Relaxed point defects in BeZnGe2As4 (I-42m)

Each is one defect in a periodic cell, named by the atoms that it adds and removes. Nearby atoms may have rearranged, and its site needn't be the most stable one. Unless it was free, the lattice is the bulk crystal's, which may come from another functional.

One interstitial B atom (As24BBe6Ge12Zn6, charge +2, atomic moments summing to 0.5 μB), loosely relaxed in r2SCAN:
49
Lattice="2.7687 -8.306 -5.4933 2.7687 8.306 -5.4933 8.306 -2.7687 5.4933" pbc="T T T"
Be 5.67 -0.222 -10.694
Ge 5.589 -2.771 -8.197
Ge 8.241 0.013 -8.155
Ge 5.533 2.772 -8.231
As 4.116 1.454 -6.756
As 4.198 -4.043 -6.667
As 6.972 -1.459 -6.695
Be 2.803 -2.767 -5.474
Be 8.289 -2.794 -5.472
Be 2.845 2.793 -5.525
Be 8.254 2.769 -5.514
Zn 5.593 -5.575 -5.436
Zn 5.522 0.002 -5.445
Zn 11.049 0.023 -5.446
As 4.072 -6.979 -4.193
As 12.46 -4.161 -4.153
As 7.011 -4.096 -4.175
As 4.086 -1.462 -4.179
As 9.656 -1.505 -4.243
As 7.007 1.443 -4.212
As 4.123 4.11 -4.205
Ge 8.347 -0.033 -2.8
Ge 5.525 2.707 -2.75
Ge 8.195 5.275 -2.796
Ge 5.555 -2.774 -2.749
Ge 11.074 -2.761 -2.7
Ge 2.796 -0.005 -2.728
Ge 8.312 -5.453 -2.635
As 9.373 -9.388 -1.88
As 4.219 -4.197 -1.281
As 6.94 -1.358 -1.315
As 1.194 -1.24 -1.342
As 9.803 1.267 -1.316
As 6.821 -6.828 -1.25
As 9.802 -4.189 -1.18
As 4.237 1.276 -1.223
As 6.758 4.141 -1.231
Zn 2.678 -2.743 -0.154
Be 5.652 -0.062 -0.126
Zn 8.354 2.749 -0.149
Zn 8.333 -2.738 0.075
As 6.847 -4.284 1.205
As 9.797 -6.868 1.255
As 4.174 -1.328 1.34
As 9.881 -1.3 1.25
As 6.899 1.361 1.39
B 5.902 -0.368 1.89
Ge 8.29 -5.574 2.687
Ge 8.587 0.077 2.744
